Relaxed structures from a DFT study of an O vacancy near the interface of amorphous Al2O3 on amorphous In3GaZn2O8

They can include metastable forms and reference structures, such as a clean host or a free molecule. Learned potentials proposed many of the starting structures, and made any amorphous part.

A reaction's end (Al52Ga10HIn30O157Zn20, charge +1), relaxed in r2SCAN:
270
Lattice="11 0 0 0 11 0 0 0 26.1985" pbc="T T T"
O 0.368 10.134 0.211
In 8.307 3.517 0.305
O 7.539 9.461 0.253
In 2.544 3.776 0.585
O 5.587 7.124 0.616
Zn 6.888 0.209 0.819
Zn 3.572 0.385 0.776
Ga 5.742 5.237 1.05
O 9.268 5.191 0.994
O 5.967 3.195 1.14
In 3.514 7.465 1.11
In 9.407 9.167 1.096
O 1.364 7.786 1.2
O 3.858 5.225 1.417
In 0.112 6.09 1.423
Zn 0.049 2.55 1.555
O 9.193 2.272 1.694
O 3.287 9.709 1.729
O 3.288 2.093 1.899
Zn 1.351 9.76 1.958
O 1.051 4.053 2.287
O 5.814 0.137 2.449
O 9.412 7.537 2.426
O 0.853 0.889 2.504
O 8.828 10.577 2.565
Zn 8.452 5.756 2.663
In 5.317 2.16 2.78
O 6.529 5.624 2.767
O 3.97 7.286 3.182
Ga 10.332 0.211 3.409
Ga 2.305 1.635 3.442
Zn 4.078 5.194 3.407
Zn 8.856 2.807 3.491
O 0.548 6.58 3.639
O 0.21 9.533 3.618
In 4.286 9.524 3.559
O 7.16 2.042 3.902
O 9.42 4.568 4.016
Ga 10.157 7.794 4.124
In 7.256 10.753 4.111
O 4.661 3.537 4.211
Zn 2.304 7.174 4.247
O 6.142 8.97 4.221
O 3.442 0.405 4.26
In 0.624 4.496 4.323
In 6.38 6.922 4.54
O 10.018 1.551 4.581
O 2.643 5.353 4.849
O 1.75 2.642 4.888
O 8.502 7.19 5.04
O 2.921 8.765 5.194
Zn 1.159 9.568 5.344
In 6.287 2.936 5.588
O 6.807 5.037 5.695
O 8.685 10.245 5.682
O 6.209 0.594 5.833
O 10.796 8.2 5.899
Zn 4.189 0.62 6.005
In 8.913 5.06 6.05
In 3.126 3.947 6.209
O 0.057 4.902 6.314
O 5.223 7.022 6.323
In 9.168 1.138 6.451
Zn 1.188 1.635 6.51
O 4.509 2.447 6.662
O 8.076 2.991 6.775
In 8.826 8.461 6.854
O 1.251 10.704 6.864
Zn 0.33 6.637 7.025
In 3.839 8.287 7.067
Zn 5.833 5.504 7.339
O 10.63 1.984 7.526
O 4.325 10.348 7.54
O 2.099 2.896 7.736
O 9.296 6.492 7.67
O 1.74 7.818 7.819
In 6.45 10.869 7.753
O 4.155 4.777 8.115
O 7.155 8.925 8.078
Ga 0.906 9.537 8.21
O 8.319 0.632 8.365
In 3.951 2.61 8.736
O 10.15 9.221 8.787
In 7.707 2.777 8.88
O 5.875 1.603 8.963
O 6.782 4.847 8.986
In 0.349 3.04 9.112
O 4.338 8.127 9.192
Zn 8.631 5.6 9.267
O 9.399 3.846 9.708
Zn 2.127 7.491 9.722
In 3.952 10.202 9.678
O 1.834 9.671 9.835
In 6.464 8.209 9.878
O 3.221 1.089 9.985
In 9.271 0.091 10.118
In 4.835 5.24 10.104
Ga 10.064 8.077 10.322
O 10.84 1.353 10.378
O 1.831 3.728 10.381
O 8.396 7.243 10.374
O 0.406 6.883 10.554
Zn 1.482 0.465 10.693
O 4.618 3.27 10.741
O 5.79 10.036 10.795
O 7.901 1.647 10.884
O 3.078 6.289 10.891
Zn 5.898 1.643 10.973
O 5.844 6.703 11.242
O 9.853 9.556 11.489
Ga 2.98 2.824 11.642
In 1.338 5.296 11.797
In 9.177 2.921 11.886
Zn 7.752 6.421 12.112
In 4.056 7.699 12.085
O 2.087 1.338 12.337
O 10.86 3.875 12.408
O 7.933 4.58 12.548
O 5.211 1.289 12.739
Zn 5.671 10.442 12.844
O 2.885 4.194 12.851
O 9.975 1.36 13.32
O 8.549 7.751 13.32
O 5.713 8.499 13.256
Ga 9.928 9.022 13.278
In 2.417 9.558 13.444
Ga 0.803 1.453 13.629
O 0.606 8.39 13.712
O 0.776 5.707 13.891
O 3.658 7.042 14.012
H 5.119 8.215 13.987
Al 10.953 4.2 14.126
Zn 4.003 5.063 14.094
Ga 5.802 2.207 14.204
O 5.671 4.051 14.205
Al 7.537 4.279 14.253
O 7.648 2.467 14.415
O 1.295 10.937 14.544
In 7.293 8.577 14.746
O 6.527 10.54 14.654
O 0.916 2.886 14.766
Al 0.716 7.081 14.904
O 9.396 9.888 14.854
O 9.422 4.486 14.954
In 9.073 1.103 15.223
O 7.318 5.738 15.373
O 3.018 9.249 15.527
O 10.159 7.234 15.806
O 5.221 1.601 15.894
Al 3.625 7.54 15.865
Al 9.007 5.886 15.98
O 5.662 7.681 15.978
O 4.076 5.729 16.099
O 1.898 6.795 16.145
Al 1.846 10.454 16.207
Al 6.144 0.11 16.272
Al 9.801 8.939 16.347
O 2.944 3.473 16.404
Al 5.808 5.838 16.439
Al 1.233 2.618 16.534
O 10.365 2.031 16.707
Al 2.398 5.142 16.721
O 8.119 8.516 16.742
O 7.809 0.422 16.815
O 2.027 1.073 16.857
O 0.33 9.655 16.927
Al 4.516 2.882 16.96
O 0.59 4.288 17.091
O 5.783 4.138 17.234
O 5.49 9.868 17.364
Al 9.798 3.531 17.48
O 8.897 5.108 17.547
Al 6.536 8.28 17.525
O 8.061 2.849 17.913
O 3.829 7.769 17.852
O 6.642 6.4 18
Al 7.282 4.415 18.156
O 2.61 10.215 18.169
Al 7.919 1.193 18.395
O 4.215 1.977 18.431
Al 4.115 9.404 18.369
O 2.511 5.312 18.473
Al 2.537 1.095 18.681
Al 0.853 9.599 18.67
O 1.422 2.544 18.793
Al 2.716 6.963 18.96
Al 1.088 4.36 19.094
O 6.475 0.571 19.218
O 1.327 7.985 19.186
O 10.202 3.474 19.273
O 6.8 8.554 19.274
O 10.158 9.082 19.278
O 9.341 0.851 19.397
O 0.019 5.739 19.51
O 0.816 0.184 19.56
Al 10.899 1.823 19.556
Al 7.212 6.822 19.713
O 7.506 4.735 19.908
Al 10.665 7.436 19.943
Al 5.053 1.523 19.952
Al 9.424 5.042 20.039
O 8.915 6.821 20.081
O 4.53 9.365 20.161
Al 6.378 9.992 20.342
Al 9.477 10.322 20.292
O 3.352 0.853 20.39
O 3.452 6.786 20.545
O 5.885 2.839 20.933
O 1.849 4.294 20.886
O 5.934 6.401 20.888
O 7.975 10.193 21.117
O 0.444 1.888 21.29
Al 6.108 4.648 21.309
Al 4.824 7.768 21.313
O 5.55 0.363 21.432
Al 0.954 0.178 21.467
Al 3.779 10.471 21.51
Al 2.948 5.489 21.616
O 2.071 9.817 21.57
O 9.772 4.676 21.747
O 0.15 7.43 21.658
O 10.42 10.386 21.758
O 6.168 8.778 21.99
Al 1.391 3.085 22.085
O 4.361 4.568 22.191
Al 6.431 1.71 22.259
Al 1.706 8.151 22.415
Al 0.159 5.762 22.567
O 3.633 8.287 22.596
O 8.124 2.149 22.69
Al 7.577 9.5 22.689
O 7.158 4.78 22.818
O 1.937 6.316 22.79
Al 8.714 3.876 22.912
O 2.782 2.381 22.974
O 0.708 4.068 23.314
O 3.952 10.891 23.335
O 0.992 0.411 23.463
Al 4.129 3.398 23.503
O 9.016 8.865 23.503
Al 10.484 9.996 23.462
O 5.574 2.37 23.68
O 7.038 10.979 23.656
Al 2.628 0.864 23.898
O 0.762 8.797 23.894
O 10.15 5.948 24.011
O 5.026 6.415 24.065
Al 8.353 1.227 24.24
Al 6.567 5.723 24.225
Al 4.131 7.863 24.218
Al 5.377 10.745 24.381
Al 9.317 7.373 24.491
O 9.8 0.294 24.589
O 9.289 3.498 24.557
O 7.593 7.068 24.834
O 5.371 9.046 24.835
Al 10.978 4.118 24.9
O 4.004 3.403 25.279
Al 0.482 0.719 25.369
O 2.817 8.031 25.366
O 2.308 0.751 25.584
Al 5.669 2.587 25.592
O 6.584 4.573 25.567
O 7.433 1.758 25.657
Al 1.03 8.445 25.66
O 5.16 0.749 25.836
O 0.383 2.476 25.803
Al 6.56 8.164 25.819
O 10.264 7.833 25.896
O 1.048 5.055 25.981

A reaction's end (Al52Ga10HIn30O157Zn20, charge +1), relaxed in r2SCAN:
270
Lattice="11 0 0 0 11 0 0 0 26.1985" pbc="T T T"
O 0.337 10.073 0.217
O 7.544 9.476 0.257
In 8.244 3.511 0.401
In 2.571 3.743 0.647
O 5.55 7.165 0.623
Zn 6.92 0.238 0.789
Zn 3.597 0.344 0.771
O 9.262 5.163 1
Ga 5.742 5.275 1.036
O 5.989 3.193 1.147
In 3.478 7.453 1.095
In 9.403 9.111 1.083
O 1.327 7.739 1.164
O 3.87 5.212 1.428
In 0.111 6.032 1.416
Zn 0.061 2.427 1.624
O 9.194 2.233 1.713
O 3.288 9.673 1.731
O 3.312 2.036 1.923
Zn 1.353 9.72 1.958
O 1.069 3.965 2.286
O 5.867 0.115 2.431
O 9.465 7.489 2.412
O 0.887 0.8 2.572
O 8.888 10.513 2.594
O 6.57 5.622 2.73
Zn 8.503 5.707 2.702
In 5.353 2.126 2.79
O 3.974 7.257 3.156
Zn 4.134 5.172 3.427
Ga 10.36 0.106 3.512
Ga 2.36 1.548 3.484
Zn 8.894 2.737 3.531
In 4.32 9.458 3.545
O 0.586 6.504 3.617
O 0.27 9.446 3.648
O 7.186 1.978 3.932
O 9.482 4.505 4.02
Ga 10.225 7.742 4.118
In 7.304 10.71 4.13
O 4.721 3.51 4.226
Zn 2.332 7.11 4.243
O 6.189 8.937 4.201
O 3.557 0.356 4.272
In 0.68 4.429 4.327
In 6.47 6.891 4.499
O 10.069 1.513 4.617
O 2.675 5.285 4.84
O 1.801 2.564 4.929
O 8.578 7.14 5.019
O 2.956 8.696 5.189
Zn 1.211 9.501 5.384
In 6.346 2.874 5.628
O 6.912 4.976 5.625
O 8.849 10.181 5.617
O 10.879 8.107 5.913
Zn 4.346 0.505 6.015
O 6.379 0.512 5.96
In 8.994 4.995 6.062
In 3.174 3.869 6.206
O 5.241 6.917 6.195
O 0.141 4.827 6.333
In 9.2 1.077 6.484
Zn 1.234 1.589 6.581
O 4.551 2.351 6.649
O 8.159 2.961 6.783
In 8.902 8.405 6.835
O 1.304 10.656 6.887
In 3.899 8.155 7.029
Zn 0.415 6.569 7.06
Zn 5.934 5.474 7.247
O 4.395 10.199 7.494
O 10.668 1.926 7.597
O 9.402 6.434 7.674
O 2.172 2.83 7.826
O 1.813 7.773 7.879
In 6.527 10.717 7.915
O 4.198 4.756 7.957
O 7.25 8.737 8.064
Ga 0.978 9.496 8.237
O 8.398 0.572 8.395
In 4.069 2.526 8.74
O 10.221 9.23 8.811
O 5.993 1.649 8.94
In 7.762 2.777 8.885
O 6.833 4.848 8.884
In 0.399 3.071 9.126
O 4.495 7.908 9.134
Zn 8.646 5.588 9.242
In 3.988 9.999 9.59
O 9.422 3.824 9.753
Zn 2.18 7.549 9.826
In 4.752 5.365 9.887
O 1.898 9.646 9.878
O 3.479 0.937 9.997
In 6.545 8.124 9.969
In 9.462 0.132 10.109
O 6.01 10.162 10.211
Ga 10.067 8.116 10.337
O 0.068 1.354 10.437
O 1.715 4.03 10.412
O 8.464 7.186 10.421
O 4.519 3.42 10.634
O 0.432 6.982 10.621
Zn 1.757 0.556 10.759
Zn 6.095 1.095 10.839
O 8.017 1.571 10.916
O 3.144 6.444 11.012
O 6.002 6.412 11.216
O 9.808 9.561 11.513
Ga 2.944 3.25 11.579
In 9.223 2.942 11.899
In 1.268 5.54 11.925
Zn 7.887 6.335 12.154
O 2.343 1.668 12.37
O 10.841 4.021 12.456
H 4.211 1.354 12.55
O 7.946 4.506 12.638
In 4.468 6.943 12.568
O 5.175 1.166 12.669
O 5.868 8.512 12.797
O 3.038 4.573 12.857
Zn 4.94 10.148 13.16
O 10.099 1.468 13.303
Ga 9.895 9.012 13.287
O 8.586 7.668 13.418
In 2.472 9.496 13.538
Ga 0.932 1.544 13.581
O 0.588 8.446 13.751
O 0.737 5.751 14.026
O 3.245 7.443 14.057
O 5.627 3.781 14.24
Al 10.907 4.241 14.19
Ga 5.904 1.941 14.284
Al 7.473 4.165 14.3
O 7.696 2.344 14.394
O 1.285 0.03 14.532
Zn 3.791 4.367 14.541
In 7.054 8.573 14.553
O 0.994 2.973 14.746
O 6.233 10.569 14.654
O 9.336 9.953 14.8
Al 0.711 7.167 14.982
O 9.387 4.449 15.081
In 9.195 1.082 15.2
O 7.218 5.675 15.342
O 2.969 9.365 15.703
O 10.12 7.288 15.837
Al 3.557 7.642 15.889
O 5.567 7.7 15.924
O 5.215 1.577 15.994
O 4.003 5.784 15.969
Al 8.914 5.969 15.952
Al 1.765 10.553 16.206
Al 6.123 0.074 16.35
O 3.006 3.541 16.304
O 1.845 6.887 16.272
Al 9.693 8.995 16.302
Al 5.726 5.882 16.418
Al 1.208 2.653 16.523
O 7.995 8.526 16.583
O 10.385 2.088 16.669
Al 2.319 5.212 16.738
O 7.818 0.413 16.774
O 2.043 1.149 16.872
O 0.229 9.754 16.91
Al 4.522 2.887 17.015
O 0.622 4.337 17.031
O 5.713 4.197 17.237
Al 9.759 3.614 17.375
O 5.441 9.849 17.395
O 8.858 5.195 17.54
Al 6.482 8.291 17.487
O 8.023 2.904 17.794
O 3.811 7.766 17.874
O 6.589 6.441 17.959
Al 7.246 4.47 18.12
O 2.551 10.275 18.231
Al 7.891 1.252 18.336
Al 4.037 9.419 18.364
O 4.16 2.057 18.491
O 2.515 5.313 18.482
Al 2.499 1.136 18.725
Al 0.796 9.648 18.654
O 1.395 2.597 18.789
Al 2.662 6.983 18.967
O 6.43 0.639 19.141
Al 1.071 4.393 19.119
O 10.168 3.523 19.176
O 1.284 8.03 19.157
O 6.79 8.582 19.237
O 10.11 9.126 19.261
O 9.295 0.917 19.361
Al 10.85 1.882 19.541
O 0.005 5.785 19.454
O 0.749 0.237 19.553
Al 7.176 6.854 19.694
O 7.469 4.771 19.868
Al 10.626 7.474 19.913
Al 5.036 1.578 19.989
Al 9.398 5.073 19.961
O 8.885 6.846 20.041
O 4.495 9.393 20.144
Al 6.343 10.03 20.288
Al 9.446 10.387 20.262
O 3.301 0.91 20.424
O 3.385 6.819 20.563
O 1.799 4.337 20.914
O 5.89 6.427 20.862
O 5.885 2.869 20.97
O 7.935 10.251 21.065
O 0.407 1.934 21.275
Al 6.101 4.673 21.32
Al 4.789 7.801 21.302
O 5.537 0.401 21.381
Al 0.924 0.218 21.462
O 2.037 9.843 21.547
Al 3.751 10.505 21.492
O 9.807 4.662 21.635
O 0.114 7.459 21.628
Al 2.906 5.526 21.654
O 10.377 10.436 21.739
O 6.136 8.818 21.964
Al 1.338 3.118 22.104
O 4.329 4.605 22.208
Al 6.482 1.708 22.304
Al 1.664 8.18 22.395
Al 0.076 5.782 22.531
O 3.592 8.304 22.591
O 8.144 2.307 22.688
Al 7.524 9.598 22.654
O 7.151 4.877 22.824
O 1.851 6.331 22.815
O 2.734 2.438 23.013
Al 8.787 4.108 22.977
O 0.606 4.071 23.344
O 3.949 10.933 23.298
O 0.987 0.443 23.434
Al 10.414 10.016 23.434
Al 4.115 3.425 23.515
O 8.942 8.916 23.475
O 6.996 0.101 23.564
O 5.559 2.408 23.686
O 9.785 5.9 23.779
Al 2.621 0.881 23.884
O 0.709 8.828 23.867
O 4.963 6.442 24.089
Al 6.515 5.772 24.235
Al 4.103 7.914 24.215
Al 8.52 1.515 24.259
Al 5.38 10.806 24.347
Al 9.209 7.394 24.425
O 9.804 0.33 24.578
O 9.313 3.365 24.603
O 7.514 7.123 24.848
O 5.347 9.104 24.823
Al 0.041 3.864 24.977
O 3.988 3.399 25.301
Al 0.503 0.615 25.366
O 2.778 8.048 25.35
O 2.323 0.63 25.563
Al 5.664 2.592 25.587
O 6.57 4.609 25.571
Al 0.987 8.417 25.627
O 7.435 1.786 25.652
O 5.162 0.769 25.83
O 10.233 7.773 25.807
Al 6.514 8.22 25.831
O 0.432 2.34 25.864
O 1.012 4.956 25.978

A reaction's end (Al52Ga10HIn30O157Zn20, charge +1), relaxed in r2SCAN:
270
Lattice="11 0 0 0 11 0 0 0 26.1985" pbc="T T T"
O 0.382 10.145 0.209
In 8.308 3.528 0.321
O 7.518 9.454 0.295
In 2.534 3.767 0.583
O 5.571 7.126 0.62
Zn 6.844 0.194 0.84
Zn 3.564 0.381 0.781
O 9.271 5.211 1.007
O 5.993 3.195 1.141
Ga 5.755 5.247 1.055
In 3.485 7.427 1.092
In 9.385 9.142 1.144
O 1.345 7.786 1.202
O 3.871 5.195 1.418
In 0.113 6.096 1.457
Zn 0.026 2.546 1.577
O 9.169 2.287 1.728
O 3.29 9.7 1.728
O 3.318 2.069 1.936
Zn 1.348 9.753 1.941
O 1.051 4.063 2.284
O 5.788 0.117 2.507
O 0.841 0.887 2.526
O 9.497 7.545 2.505
O 8.858 10.555 2.616
Zn 8.508 5.764 2.711
In 5.376 2.175 2.789
O 6.573 5.615 2.758
O 3.943 7.257 3.15
Ga 2.31 1.631 3.446
Zn 4.094 5.173 3.413
Ga 10.352 0.177 3.475
Zn 8.86 2.76 3.55
In 4.373 9.438 3.499
O 0.295 9.528 3.692
O 0.577 6.602 3.761
O 7.171 1.964 3.969
O 9.452 4.53 4.028
O 6.227 8.881 4.135
O 4.7 3.515 4.221
Ga 10.238 7.86 4.247
In 7.279 10.695 4.186
O 3.234 0.236 4.341
In 0.65 4.49 4.326
Zn 2.344 7.163 4.334
O 10.035 1.517 4.646
In 6.463 6.858 4.562
O 1.758 2.636 4.885
O 2.676 5.318 4.856
Zn 1.678 9.982 5.028
O 8.587 7.156 5.08
O 3.086 8.697 5.234
In 6.294 2.841 5.664
O 6.849 4.962 5.68
O 8.747 10.124 5.673
O 6.232 0.45 5.948
Zn 4.237 0.501 6.025
In 8.945 4.941 6.079
O 10.837 8.204 6.132
In 3.137 3.914 6.223
O 0.097 4.752 6.344
O 5.286 6.987 6.323
In 9.186 1.007 6.502
Zn 1.111 1.668 6.496
O 4.465 2.357 6.614
O 1.179 10.698 6.694
O 8.133 2.909 6.764
In 8.737 8.353 6.944
Zn 0.344 6.481 7.044
In 3.93 8.241 7.142
Zn 5.892 5.473 7.324
Ga 0.674 9.201 7.649
O 4.259 10.302 7.605
O 10.623 1.855 7.655
O 9.322 6.365 7.67
O 2.1 2.859 7.754
O 1.819 7.642 7.815
In 6.393 10.747 7.984
O 4.191 4.73 8.08
O 7.085 8.725 8.185
O 8.321 0.508 8.367
In 3.984 2.55 8.722
O 10.12 9.105 8.726
H 1.825 10.807 8.654
O 5.933 1.705 8.876
In 7.782 2.735 8.878
O 6.838 4.786 8.927
In 0.383 3.073 9.125
Zn 8.617 5.596 9.294
O 4.249 8.094 9.32
O 1.648 10.08 9.285
O 9.442 3.854 9.699
Zn 2.377 7.259 9.662
In 3.882 10.126 9.789
O 3.231 1.065 10.003
In 9.36 0.066 10.078
In 4.956 5.125 10.061
In 6.563 8.281 10.202
O 5.949 10.314 10.228
Ga 10.204 8.059 10.302
O 1.864 3.772 10.408
O 8.551 7.205 10.447
O 10.812 1.447 10.487
O 0.635 6.972 10.578
O 4.662 3.196 10.727
Zn 1.475 0.595 10.766
O 7.97 1.611 10.842
Zn 5.98 1.415 10.905
O 3.281 6.212 11.017
O 6.09 6.438 11.224
O 9.943 9.543 11.461
Ga 3.052 2.856 11.633
In 9.281 2.871 11.838
In 1.426 5.343 11.863
Zn 8.017 6.286 12.144
O 2.132 1.427 12.376
O 10.845 4.022 12.4
In 4.51 7.146 12.442
O 7.974 4.459 12.578
O 5.957 8.663 12.582
O 5.237 1.242 12.693
O 2.96 4.206 12.874
Zn 5.134 10.369 13.006
O 10.026 1.429 13.332
Ga 9.943 9.025 13.266
O 8.608 7.695 13.372
In 2.514 9.519 13.492
Ga 0.846 1.467 13.657
O 0.626 8.416 13.705
O 0.859 5.7 13.981
O 3.341 7.436 14.013
Al 10.935 4.239 14.132
Ga 5.865 2.074 14.185
O 5.673 3.921 14.225
Al 7.537 4.2 14.275
O 7.674 2.399 14.473
Zn 3.824 4.46 14.471
In 7.073 8.537 14.513
O 1.265 10.947 14.557
O 6.269 10.447 14.664
O 0.926 2.931 14.765
O 9.371 9.945 14.787
Al 0.752 7.129 14.917
O 9.414 4.505 14.988
In 9.133 1.089 15.226
O 7.268 5.717 15.322
O 3.014 9.359 15.661
O 10.17 7.264 15.788
O 5.22 1.586 15.914
Al 8.957 5.963 15.939
Al 3.599 7.638 15.86
O 5.599 7.693 15.902
O 4.031 5.778 15.959
O 1.88 6.878 16.224
Al 1.785 10.511 16.215
Al 6.11 0.076 16.287
O 2.993 3.535 16.3
Al 9.734 8.965 16.263
Al 5.764 5.865 16.384
Al 1.201 2.644 16.528
O 8.048 8.486 16.578
O 10.368 2.072 16.712
Al 2.341 5.202 16.72
O 7.793 0.403 16.787
O 2.027 1.127 16.869
O 0.249 9.713 16.926
Al 4.53 2.874 16.963
O 0.619 4.322 17.079
O 5.735 4.182 17.215
Al 9.765 3.584 17.442
O 5.467 9.858 17.387
O 8.87 5.16 17.513
Al 6.522 8.297 17.463
O 8.028 2.881 17.857
O 3.833 7.767 17.856
O 6.609 6.43 17.95
Al 7.257 4.458 18.116
O 2.568 10.252 18.218
Al 7.894 1.22 18.352
O 4.182 2.023 18.446
Al 4.07 9.416 18.355
O 2.524 5.318 18.468
Al 2.511 1.119 18.701
Al 0.806 9.624 18.662
O 1.404 2.577 18.8
Al 2.692 6.982 18.949
Al 1.087 4.384 19.103
O 6.449 0.607 19.189
O 10.169 3.508 19.24
O 1.301 8.007 19.167
O 6.814 8.579 19.228
O 10.134 9.107 19.302
O 9.304 0.891 19.381
Al 10.866 1.859 19.549
O 0.013 5.758 19.511
O 0.768 0.216 19.566
Al 7.195 6.85 19.675
O 7.483 4.759 19.874
Al 10.646 7.458 19.937
Al 5.037 1.549 19.954
Al 9.406 5.062 20.03
O 8.897 6.834 20.063
O 4.518 9.383 20.15
Al 6.366 10.009 20.302
Al 9.46 10.367 20.289
O 3.333 0.883 20.402
O 3.422 6.812 20.542
O 5.877 2.861 20.934
O 1.838 4.318 20.89
O 5.914 6.424 20.854
O 7.952 10.224 21.101
O 0.42 1.923 21.288
Al 6.099 4.674 21.292
Al 4.806 7.791 21.294
O 5.541 0.382 21.419
Al 0.931 0.209 21.466
Al 3.765 10.489 21.506
Al 2.937 5.513 21.62
O 2.05 9.845 21.571
O 9.754 4.695 21.743
O 0.135 7.45 21.652
O 10.391 10.43 21.767
O 6.158 8.786 21.971
Al 1.376 3.109 22.09
O 4.353 4.591 22.191
Al 6.423 1.727 22.254
Al 1.689 8.175 22.408
Al 0.145 5.786 22.566
O 3.622 8.311 22.589
O 8.115 2.164 22.703
Al 7.561 9.516 22.667
O 7.145 4.802 22.809
O 1.924 6.341 22.792
Al 8.703 3.894 22.919
O 2.771 2.409 22.977
O 0.693 4.092 23.319
O 3.943 10.913 23.336
O 0.984 0.439 23.47
Al 4.127 3.417 23.504
O 8.995 8.883 23.495
Al 10.465 10.015 23.464
O 5.566 2.379 23.681
O 7.025 10.984 23.654
Al 2.622 0.891 23.898
O 0.743 8.816 23.891
O 10.146 5.982 24.013
O 5.011 6.428 24.072
Al 8.336 1.223 24.244
Al 6.553 5.735 24.224
Al 4.114 7.877 24.212
Al 5.367 10.755 24.381
Al 9.298 7.398 24.491
O 9.791 0.307 24.598
O 9.28 3.54 24.568
O 7.578 7.081 24.837
O 5.356 9.057 24.839
Al 10.968 4.153 24.909
O 4.003 3.404 25.284
Al 0.478 0.736 25.375
O 2.796 8.036 25.361
O 2.31 0.791 25.589
Al 5.676 2.597 25.591
O 6.576 4.579 25.564
O 7.431 1.765 25.663
Al 1.007 8.458 25.657
O 0.37 2.495 25.823
Al 6.541 8.17 25.824
O 5.164 0.749 25.85
O 10.236 7.864 25.901
O 1.05 5.075 25.992
